Relaxed structures from a DFT study of Cl on P's site in InP (F-43m)

They can include metastable forms and reference structures, such as a clean host or a free molecule. Learned potentials proposed many of the starting structures, and made any amorphous part.

A periodic cell (ClIn128P127, charge +2), relaxed in HSE06:
256
Lattice="-11.8044 11.8044 11.8044 11.8044 -11.8044 11.8044 11.8044 11.8044 -11.8044" pbc="T T T"
In 11.809 8.855 -8.848
In 8.856 11.808 -8.848
P 7.38 7.377 -7.373
P 13.28 7.377 -7.377
P 10.327 10.327 -7.379
In 5.901 5.903 -5.898
In 11.802 5.906 -5.903
In 14.755 8.849 -5.902
In 8.854 8.854 -5.898
In 5.902 11.806 -5.898
In 11.802 11.796 -5.902
In 8.844 14.754 -5.902
P 7.377 4.427 -4.426
P 13.277 4.432 -4.425
P 4.426 7.378 -4.427
P 10.328 7.378 -4.427
P 7.377 10.328 -4.428
P 13.277 10.324 -4.428
P 4.426 13.28 -4.427
P 10.321 13.273 -4.435
P 7.372 16.229 -4.428
In 11.802 2.96 -2.951
In 8.854 5.902 -2.955
In 14.755 5.906 -2.952
In 11.802 8.85 -2.951
In 5.901 8.853 -2.955
In 5.898 14.754 -2.951
In 2.954 17.707 -2.952
In 17.714 2.971 -2.943
In 8.848 11.8 -2.95
P 7.375 1.477 -1.474
P 13.275 1.481 -1.472
P 19.181 1.478 -1.476
P 4.425 4.424 -1.481
P 10.327 4.429 -1.474
P 16.229 4.432 -1.473
P 7.379 7.379 -1.481
P 13.28 7.379 -1.476
P 4.427 10.331 -1.481
P 10.33 10.33 -1.478
P 1.477 13.279 -1.474
P 7.378 13.281 -1.478
P 4.427 16.232 -1.476
P 1.48 19.181 -1.473
In 0.004 0.004 0.004
In 11.802 0.002 0.001
In 17.715 0.027 0.027
In 2.951 2.95 -0.009
In 8.856 2.948 -0.005
In 14.755 2.96 0.001
In 5.91 5.894 -0.02
In 11.809 5.901 -0.005
In 14.754 8.849 0.002
In 2.942 8.861 -0.02
In 8.854 8.853 -0.009
In 5.901 11.806 -0.009
In 11.8 11.8 0.004
In 2.949 14.761 -0.005
In 8.848 14.752 0.004
In 0.008 17.707 0.001
In 5.898 17.706 0.002
P 4.426 7.378 1.45
P 7.375 -1.474 1.477
P 13.275 -1.471 1.481
P 19.181 -1.476 1.478
P -1.476 1.476 1.476
P 4.418 1.469 1.468
P 10.328 1.476 1.475
P 16.222 1.483 1.483
P 1.471 4.423 1.47
P 7.377 4.427 1.473
P 13.278 4.429 1.477
P 19.179 4.426 1.474
P 10.336 7.386 1.468
P 1.475 10.329 1.473
P 7.381 10.333 1.47
P -1.476 13.28 1.475
P 4.434 13.287 1.468
P 1.477 16.23 1.477
P -1.469 19.174 1.483
P 1.474 22.131 1.474
In 2.951 -0.009 2.95
In 8.856 -0.005 2.947
In -0.002 2.95 2.95
In 5.911 2.924 2.924
In 11.809 2.948 2.947
In 2.956 5.908 2.906
In 8.88 5.893 2.924
In 14.759 5.902 2.949
In 5.896 8.848 2.906
In -0.028 8.863 2.924
In 11.813 8.853 2.95
In 2.941 11.832 2.924
In 8.854 11.806 2.95
In -0.004 14.76 2.947
In 5.901 14.765 2.95
In 2.95 17.711 2.949
In 11.802 -2.951 2.96
In 17.714 -2.943 2.971
In 14.755 0.002 2.96
In 17.707 2.956 2.956
In -2.95 17.707 2.96
P 7.376 -4.425 4.427
P 13.277 -4.425 4.432
P 4.425 -1.48 4.424
P 10.327 -1.474 4.429
P 16.229 -1.473 4.432
P 1.471 1.471 4.423
P 7.377 1.474 4.427
P 13.278 1.477 4.429
P 19.179 1.474 4.425
P -1.481 4.423 4.423
P 4.395 4.407 4.407
P 10.33 4.427 4.427
P 16.229 4.427 4.427
P 1.455 7.347 4.407
P 7.397 7.409 4.406
P 13.284 7.379 4.424
P -1.478 10.329 4.427
P 4.457 10.349 4.406
P 10.333 10.333 4.423
P -4.426 13.279 4.429
P 1.475 13.282 4.427
P 7.381 13.285 4.423
P -1.475 16.23 4.429
P 4.427 16.236 4.424
In 6.098 5.707 5.706
In 2.756 9.048 5.707
In 5.901 -5.898 5.902
In 11.802 -5.902 5.906
In 8.854 -2.955 5.902
In 14.755 -2.951 5.906
In 5.91 -0.02 5.894
In 11.809 -0.005 5.901
In 2.956 2.907 5.907
In 8.88 2.924 5.893
In 14.759 2.95 5.902
In -0.045 5.908 5.907
In 11.824 5.894 5.894
In 17.702 5.903 5.902
In 8.897 8.848 5.907
In -2.972 8.862 5.894
In -0.028 11.831 5.893
In 5.896 11.849 5.907
In -2.957 14.761 5.901
In 2.942 14.775 5.894
P 1.455 4.407 7.346
P 7.397 10.349 7.347
P 7.379 -7.373 7.376
P 13.28 -7.377 7.377
P 4.426 -4.426 7.378
P 10.328 -4.426 7.378
P 7.379 -1.48 7.379
P 13.28 -1.476 7.379
P 4.426 1.45 7.378
P 10.335 1.468 7.386
P 7.397 4.407 7.409
P 13.284 4.424 7.379
P -7.378 7.378 7.378
P -1.502 7.378 7.378
Cl 4.426 7.379 7.377
P 10.354 7.378 7.378
P -4.432 10.331 7.379
P 1.455 10.349 7.409
P -7.378 13.28 7.378
P -1.483 13.287 7.386
P 4.426 13.305 7.378
In 14.755 -5.902 8.849
In 11.802 -2.951 8.849
In 14.754 0.002 8.849
In 5.896 2.907 8.848
In 8.897 5.908 8.848
In -0.045 8.848 8.848
In 2.956 11.849 8.848
In -5.902 14.754 8.849
In 11.809 -8.848 8.855
In 8.854 -5.898 8.854
In 5.901 -2.955 8.853
In 2.942 -0.02 8.861
In 8.854 -0.009 8.853
In -0.028 2.924 8.862
In 11.813 2.95 8.853
In -2.972 5.894 8.861
In -5.907 8.853 8.853
In 11.823 8.862 8.861
In -8.85 11.806 8.854
In -2.961 11.806 8.853
In 8.88 11.832 8.862
In 6.097 9.049 9.048
In 2.753 5.706 9.051
P 10.327 -7.379 10.327
P 7.376 -4.428 10.328
P 13.277 -4.428 10.324
P 4.427 -1.48 10.331
P 10.329 -1.478 10.33
P 1.475 1.474 10.329
P 7.381 1.47 10.333
P -1.478 4.427 10.329
P 4.457 4.407 10.349
P 10.333 4.423 10.333
P 7.397 7.347 10.349
P -4.432 7.379 10.331
P 1.455 7.409 10.349
P -7.379 10.328 10.328
P -1.482 10.333 10.333
P 4.395 10.349 10.349
P 10.33 10.329 10.328
In 8.856 -8.848 11.808
In 5.902 -5.898 11.806
In 11.802 -5.902 11.795
In 8.848 -2.95 11.799
In 5.901 -0.009 11.806
In 11.8 0.004 11.799
In 2.941 2.924 11.832
In 8.854 2.95 11.806
In -0.028 5.893 11.832
In 5.896 5.908 11.849
In 2.956 8.848 11.849
In -8.85 8.854 11.806
In -2.961 8.853 11.806
In 8.88 8.863 11.831
In -5.901 11.8 11.799
P 4.426 -4.427 13.28
P 10.321 -4.434 13.273
P 1.477 -1.474 13.278
P 7.378 -1.478 13.281
P -1.476 1.476 13.28
P 4.434 1.468 13.287
P -4.426 4.429 13.279
P 1.475 4.427 13.282
P 7.381 4.423 13.285
P -7.378 7.378 13.28
P -1.484 7.386 13.287
P 4.426 7.378 13.306
In 8.844 -5.902 14.754
In 5.898 -2.951 14.754
In 2.949 -0.005 14.76
In 8.848 0.004 14.752
In -0.004 2.948 14.76
In 5.902 2.95 14.764
In -2.957 5.901 14.761
In 2.942 5.894 14.775
In -5.903 8.85 14.754
P 7.372 -4.428 16.229
P 4.427 -1.476 16.231
P 1.477 1.477 16.23
P -1.475 4.429 16.23
P 4.427 4.424 16.236
In 2.954 -2.951 17.707
In 0.008 0.002 17.707
In 5.898 0.002 17.706
In 2.95 2.95 17.71
In -2.95 2.96 17.707
P 1.48 -1.473 19.181
P -1.469 1.483 19.174
P 1.474 1.474 22.131

A periodic cell (ClIn128P127, charge +2), relaxed in DD-r2SCAN (10.3% exact exchange):
256
Lattice="-11.784 11.784 11.784 11.784 -11.784 11.784 11.784 11.784 -11.784" pbc="T T T"
In 11.788 8.839 -8.833
In 8.841 11.787 -8.834
P 7.367 7.364 -7.36
P 13.257 7.364 -7.365
P 10.309 10.309 -7.366
In 5.891 5.892 -5.888
In 11.782 5.896 -5.892
In 8.839 8.839 -5.888
In 14.73 8.834 -5.892
In 5.892 11.786 -5.888
In 11.782 11.775 -5.892
In 8.828 14.729 -5.892
P 7.364 4.419 -4.418
P 13.254 4.424 -4.417
P 4.418 7.365 -4.419
P 10.31 7.365 -4.419
P 7.364 10.311 -4.42
P 13.254 10.306 -4.42
P 4.418 13.257 -4.419
P 10.304 13.251 -4.427
P 7.359 16.201 -4.42
In 11.782 2.955 -2.946
In 17.683 2.966 -2.938
In 8.839 5.892 -2.95
In 14.73 5.896 -2.946
In 5.891 8.838 -2.95
In 11.782 8.834 -2.945
In 8.833 11.78 -2.945
In 5.888 14.729 -2.945
In 2.95 17.676 -2.946
P 7.362 1.475 -1.471
P 13.252 1.479 -1.469
P 19.147 1.474 -1.474
P 4.417 4.417 -1.478
P 10.309 4.421 -1.471
P 16.201 4.424 -1.47
P 7.367 7.367 -1.478
P 13.257 7.366 -1.473
P 4.42 10.314 -1.478
P 10.312 10.313 -1.475
P 1.475 13.255 -1.471
P 7.366 13.259 -1.475
P 4.419 16.203 -1.473
P 1.478 19.148 -1.47
In 0.004 0.003 0.003
In 11.782 0.002 0.002
In 17.684 0.026 0.026
In 2.945 2.945 -0.009
In 8.841 2.943 -0.004
In 14.729 2.955 0.002
In 5.899 5.884 -0.02
In 11.788 5.891 -0.004
In 2.938 8.846 -0.02
In 8.839 8.838 -0.009
In 14.729 8.834 0.002
In 5.892 11.786 -0.009
In 11.78 11.78 0.003
In 2.944 14.735 -0.004
In 8.833 14.727 0.003
In 0.009 17.676 0.002
In 5.888 17.676 0.002
P 4.418 7.365 1.448
P 7.362 -1.471 1.475
P 13.252 -1.469 1.479
P 19.147 -1.474 1.474
P -1.474 1.473 1.473
P 4.41 1.467 1.467
P 10.31 1.474 1.474
P 16.194 1.48 1.48
P 1.468 4.415 1.468
P 7.363 4.42 1.472
P 13.255 4.421 1.475
P 19.146 4.418 1.472
P 10.317 7.373 1.467
P 1.473 10.31 1.472
P 7.369 10.315 1.468
P -1.473 13.257 1.474
P 4.427 13.264 1.467
P 1.475 16.202 1.475
P -1.467 19.141 1.48
P 1.471 22.093 1.472
In 2.945 -0.009 2.945
In 8.841 -0.004 2.943
In -0.002 2.944 2.944
In 5.9 2.921 2.921
In 11.788 2.943 2.943
In 2.95 5.897 2.902
In 8.863 5.884 2.921
In 14.733 5.892 2.945
In -0.026 8.846 2.921
In 5.887 8.833 2.902
In 11.793 8.838 2.945
In 2.937 11.81 2.921
In 8.839 11.786 2.944
In -0.004 14.734 2.943
In 5.892 14.739 2.945
In 2.945 17.68 2.945
In 11.782 -2.946 2.955
In 17.683 -2.938 2.966
In 14.729 0.002 2.955
In 17.677 2.951 2.951
In -2.945 17.676 2.955
P 7.364 -4.418 4.419
P 13.254 -4.417 4.424
P 4.417 -1.478 4.417
P 10.309 -1.471 4.422
P 16.201 -1.47 4.424
P 1.468 1.468 4.415
P 7.363 1.472 4.42
P 13.255 1.475 4.422
P 19.146 1.471 4.418
P -1.479 4.415 4.415
P 4.387 4.401 4.401
P 10.312 4.42 4.42
P 16.201 4.419 4.419
P 1.455 7.333 4.401
P 7.382 7.397 4.401
P 13.262 7.367 4.417
P -1.475 10.31 4.42
P 4.45 10.329 4.401
P 10.316 10.315 4.415
P -4.418 13.255 4.422
P 1.473 13.258 4.42
P 7.369 13.263 4.415
P -1.472 16.202 4.422
P 4.42 16.208 4.417
In 6.082 5.701 5.701
In 2.754 9.029 5.701
In 5.891 -5.888 5.892
In 11.782 -5.892 5.896
In 8.839 -2.95 5.892
In 14.73 -2.946 5.896
In 5.899 -0.02 5.884
In 11.788 -0.004 5.891
In 2.95 2.901 5.897
In 8.863 2.921 5.884
In 14.733 2.945 5.892
In -0.045 5.897 5.897
In 11.803 5.884 5.884
In 17.671 5.892 5.892
In -2.967 8.846 5.884
In 8.882 8.833 5.897
In -0.026 11.81 5.884
In 5.887 11.829 5.897
In -2.951 14.735 5.891
In 2.938 14.75 5.884
P 1.455 4.401 7.333
P 7.382 10.329 7.333
P 7.367 -7.36 7.364
P 13.257 -7.365 7.364
P 4.418 -4.419 7.365
P 10.31 -4.419 7.365
P 7.367 -1.478 7.367
P 13.257 -1.473 7.366
P 4.418 1.448 7.365
P 10.317 1.467 7.373
P 7.382 4.401 7.397
P 13.262 4.417 7.367
P -7.366 7.365 7.365
P -1.499 7.365 7.365
Cl 4.418 7.365 7.365
P 10.336 7.365 7.365
P -4.425 10.314 7.367
P 1.455 10.329 7.397
P -7.366 13.257 7.365
P -1.48 13.264 7.373
P 4.418 13.283 7.365
In 11.788 -8.833 8.839
In 8.839 -5.888 8.839
In 14.73 -5.892 8.834
In 5.891 -2.95 8.838
In 11.782 -2.945 8.834
In 2.938 -0.02 8.846
In 8.839 -0.009 8.838
In 14.729 0.002 8.834
In -0.026 2.921 8.847
In 5.887 2.901 8.833
In 11.793 2.945 8.838
In -2.967 5.884 8.846
In 8.882 5.897 8.833
In -5.897 8.838 8.838
In -0.045 8.833 8.833
In 11.803 8.846 8.846
In -8.835 11.786 8.839
In -2.956 11.786 8.838
In 2.95 11.829 8.833
In 8.863 11.81 8.847
In -5.892 14.729 8.834
In 2.755 5.702 9.029
In 6.082 9.029 9.029
P 10.309 -7.367 10.309
P 7.364 -4.42 10.311
P 13.254 -4.42 10.306
P 4.42 -1.478 10.314
P 10.312 -1.475 10.313
P 1.473 1.472 10.31
P 7.369 1.468 10.315
P -1.475 4.42 10.31
P 4.45 4.401 10.329
P 10.316 4.415 10.315
P 7.382 7.333 10.329
P -4.425 7.367 10.314
P 1.455 7.397 10.329
P -7.367 10.311 10.311
P -1.479 10.315 10.315
P 4.387 10.329 10.329
P 10.312 10.31 10.31
In 8.841 -8.834 11.787
In 5.892 -5.888 11.786
In 11.782 -5.892 11.775
In 8.833 -2.945 11.78
In 5.892 -0.009 11.786
In 11.78 0.003 11.78
In 2.937 2.921 11.81
In 8.839 2.944 11.786
In -0.026 5.884 11.81
In 5.887 5.897 11.829
In -8.835 8.839 11.786
In -2.956 8.838 11.786
In 2.95 8.833 11.829
In 8.863 8.846 11.81
In -5.891 11.78 11.78
P 4.418 -4.419 13.257
P 10.304 -4.427 13.251
P 1.475 -1.471 13.256
P 7.366 -1.475 13.259
P -1.473 1.474 13.257
P 4.427 1.467 13.264
P -4.418 4.421 13.256
P 1.473 4.42 13.258
P 7.369 4.415 13.263
P -7.366 7.365 13.257
P -1.48 7.373 13.264
P 4.418 7.365 13.283
In 8.828 -5.892 14.729
In 5.888 -2.946 14.729
In 2.944 -0.004 14.735
In 8.833 0.003 14.727
In -0.004 2.943 14.734
In 5.892 2.945 14.739
In -2.951 5.891 14.735
In -5.892 8.834 14.729
In 2.938 5.884 14.75
P 7.359 -4.42 16.201
P 4.419 -1.473 16.203
P 1.475 1.475 16.202
P -1.472 4.421 16.202
P 4.42 4.417 16.208
In 2.95 -2.946 17.676
In 0.009 0.002 17.676
In 5.888 0.002 17.676
In 2.945 2.945 17.68
In -2.945 2.955 17.676
P 1.478 -1.47 19.148
P -1.467 1.48 19.141
P 1.471 1.471 22.093

A periodic cell (ClIn128P127, charge +2), relaxed in r2SCAN:
256
Lattice="-11.8135 11.8135 11.8135 11.8135 -11.8135 11.8135 11.8135 11.8135 -11.8135" pbc="T T T"
In 11.817 8.862 -8.856
In 8.863 11.817 -8.856
P 7.385 7.382 -7.378
P 13.29 7.383 -7.383
P 10.335 10.335 -7.385
In 5.906 5.907 -5.902
In 11.811 5.911 -5.907
In 8.861 8.861 -5.903
In 14.767 8.856 -5.906
In 5.907 11.815 -5.903
In 11.811 11.805 -5.907
In 8.85 14.766 -5.907
P 7.383 4.43 -4.429
P 13.287 4.436 -4.428
P 4.429 7.384 -4.43
P 10.336 7.384 -4.43
P 7.383 10.337 -4.431
P 13.287 10.332 -4.431
P 4.429 13.29 -4.43
P 10.33 13.284 -4.438
P 7.378 16.241 -4.431
In 11.811 2.963 -2.953
In 8.861 5.906 -2.957
In 14.767 5.911 -2.953
In 5.906 8.86 -2.957
In 11.811 8.856 -2.953
In 8.855 11.809 -2.952
In 5.902 14.765 -2.953
In 2.957 17.721 -2.953
In 17.728 2.974 -2.945
P 7.381 1.478 -1.475
P 13.285 1.482 -1.472
P 19.196 1.478 -1.477
P 4.428 4.428 -1.482
P 10.335 4.432 -1.475
P 16.242 4.436 -1.474
P 7.385 7.385 -1.482
P 13.29 7.385 -1.477
P 4.431 10.339 -1.482
P 10.338 10.338 -1.479
P 1.478 13.289 -1.475
P 7.384 13.292 -1.479
P 4.43 16.244 -1.477
P 1.481 19.196 -1.474
In 0.004 0.003 0.004
In 11.811 0.002 0.002
In 17.728 0.026 0.026
In 2.953 2.952 -0.009
In 8.863 2.95 -0.004
In 14.766 2.963 0.002
In 5.914 5.899 -0.02
In 11.817 5.905 -0.004
In 2.945 8.868 -0.02
In 8.861 8.86 -0.009
In 14.766 8.856 0.002
In 5.906 11.815 -0.009
In 11.81 11.809 0.004
In 2.951 14.771 -0.004
In 8.855 14.764 0.004
In 0.009 17.721 0.002
In 5.902 17.72 0.002
P 7.381 -1.475 1.479
P 13.285 -1.472 1.483
P 19.196 -1.477 1.478
P -1.477 1.477 1.477
P 4.421 1.47 1.47
P 10.336 1.477 1.477
P 16.235 1.483 1.483
P 1.472 4.426 1.471
P 7.382 4.431 1.475
P 13.288 4.432 1.479
P 19.194 4.429 1.475
P 4.429 7.384 1.451
P 10.343 7.392 1.47
P 1.477 10.336 1.475
P 7.387 10.341 1.471
P -1.477 13.29 1.477
P 4.438 13.297 1.47
P 1.478 16.242 1.478
P -1.471 19.189 1.483
P 1.475 22.148 1.475
In 5.915 2.928 2.928
In 2.958 5.912 2.909
In 8.885 5.898 2.928
In -0.026 8.869 2.928
In 5.901 8.855 2.909
In 2.944 11.839 2.928
In 11.811 -2.953 2.963
In 17.728 -2.945 2.974
In 2.953 -0.009 2.952
In 8.863 -0.004 2.95
In 14.766 0.002 2.963
In -0.002 2.952 2.952
In 11.817 2.95 2.95
In 17.721 2.958 2.958
In 14.77 5.906 2.952
In 11.822 8.86 2.952
In 8.861 11.815 2.952
In -0.004 14.771 2.95
In 5.906 14.776 2.952
In -2.952 17.721 2.963
In 2.952 17.724 2.952
P 7.383 -4.429 4.43
P 13.287 -4.428 4.436
P 4.428 -1.482 4.428
P 10.335 -1.475 4.433
P 16.242 -1.474 4.436
P 1.472 1.471 4.426
P 7.382 1.475 4.431
P 13.288 1.478 4.433
P 19.194 1.475 4.429
P -1.483 4.426 4.426
P 4.397 4.412 4.412
P 10.338 4.431 4.431
P 16.242 4.43 4.43
P 1.458 7.352 4.412
P 7.401 7.416 4.412
P 13.295 7.385 4.428
P -1.479 10.336 4.431
P 10.342 10.341 4.426
P 4.462 10.355 4.412
P -4.429 13.289 4.432
P 1.477 13.292 4.431
P 7.387 13.296 4.426
P -1.476 16.242 4.432
P 4.431 16.249 4.428
In 6.097 5.717 5.717
In 2.763 9.05 5.717
In 5.906 -5.903 5.907
In 11.811 -5.907 5.911
In 8.861 -2.957 5.906
In 14.767 -2.953 5.911
In 5.914 -0.02 5.899
In 11.817 -0.004 5.906
In 2.958 2.909 5.912
In 8.885 2.928 5.898
In 14.77 2.952 5.907
In -0.045 5.912 5.912
In 11.833 5.899 5.899
In 17.716 5.907 5.907
In -2.974 8.868 5.899
In 8.904 8.855 5.912
In -0.026 11.839 5.898
In 5.901 11.859 5.912
In -2.958 14.771 5.906
In 2.945 14.787 5.899
P 7.385 -7.378 7.382
P 13.29 -7.383 7.383
P 4.43 -4.43 7.384
P 10.336 -4.43 7.384
P 7.385 -1.482 7.385
P 13.29 -1.477 7.385
P 4.43 1.451 7.384
P 10.343 1.47 7.392
P 1.458 4.412 7.351
P 7.401 4.412 7.416
P 13.295 4.428 7.385
P -7.384 7.384 7.384
P -1.503 7.384 7.384
Cl 4.43 7.385 7.383
P 10.362 7.384 7.384
P -4.436 10.339 7.385
P 1.458 10.355 7.416
P 7.401 10.355 7.351
P -7.384 13.29 7.384
P -1.484 13.297 7.392
P 4.429 13.316 7.384
In 11.817 -8.856 8.862
In 8.861 -5.903 8.861
In 14.767 -5.906 8.856
In 5.906 -2.957 8.86
In 11.811 -2.953 8.856
In 2.945 -0.02 8.868
In 8.861 -0.009 8.86
In 14.766 0.002 8.856
In -0.026 2.928 8.869
In 5.901 2.909 8.855
In 11.822 2.952 8.86
In -2.974 5.899 8.868
In 8.904 5.912 8.855
In -5.911 8.86 8.86
In -0.045 8.855 8.855
In 11.833 8.868 8.868
In -8.857 11.815 8.861
In -2.963 11.815 8.86
In 8.885 11.839 8.869
In 2.958 11.858 8.855
In -5.907 14.765 8.856
In 2.762 5.716 9.051
In 6.096 9.051 9.05
P 10.335 -7.385 10.335
P 7.383 -4.431 10.337
P 13.287 -4.431 10.332
P 4.431 -1.482 10.34
P 10.338 -1.479 10.339
P 1.477 1.475 10.336
P 7.387 1.471 10.341
P -1.479 4.431 10.336
P 10.342 4.426 10.341
P -4.436 7.385 10.34
P -7.385 10.337 10.337
P -1.483 10.341 10.341
P 10.338 10.336 10.336
P 4.462 4.412 10.355
P 1.458 7.416 10.355
P 7.401 7.351 10.355
P 4.397 10.355 10.355
In 8.863 -8.856 11.817
In 5.907 -5.903 11.815
In 11.811 -5.907 11.805
In 8.855 -2.952 11.809
In 5.906 -0.009 11.815
In 11.81 0.003 11.809
In 2.944 2.928 11.839
In 8.861 2.952 11.815
In -0.026 5.898 11.839
In -8.857 8.861 11.815
In -2.963 8.86 11.815
In 8.885 8.869 11.839
In -5.906 11.809 11.809
In 5.901 5.912 11.859
In 2.958 8.855 11.859
P 4.43 -4.43 13.29
P 10.33 -4.438 13.284
P 1.478 -1.475 13.289
P 7.384 -1.479 13.292
P -1.477 1.477 13.29
P 4.438 1.47 13.297
P -4.429 4.432 13.289
P 1.477 4.431 13.292
P 7.387 4.426 13.296
P -7.384 7.384 13.29
P -1.484 7.392 13.297
P 4.429 7.384 13.317
In 8.85 -5.907 14.766
In 5.902 -2.953 14.765
In 2.951 -0.004 14.772
In 8.855 0.003 14.764
In -0.004 2.95 14.771
In 5.906 2.952 14.776
In -2.958 5.905 14.772
In 2.945 5.899 14.787
In -5.907 8.856 14.765
P 7.378 -4.431 16.241
P 4.43 -1.477 16.244
P 1.478 1.478 16.242
P -1.476 4.432 16.242
P 4.431 4.428 16.249
In 2.957 -2.953 17.721
In 0.009 0.002 17.721
In 5.902 0.002 17.72
In -2.952 2.963 17.721
In 2.952 2.952 17.724
P 1.481 -1.474 19.196
P -1.471 1.483 19.189
P 1.475 1.475 22.148
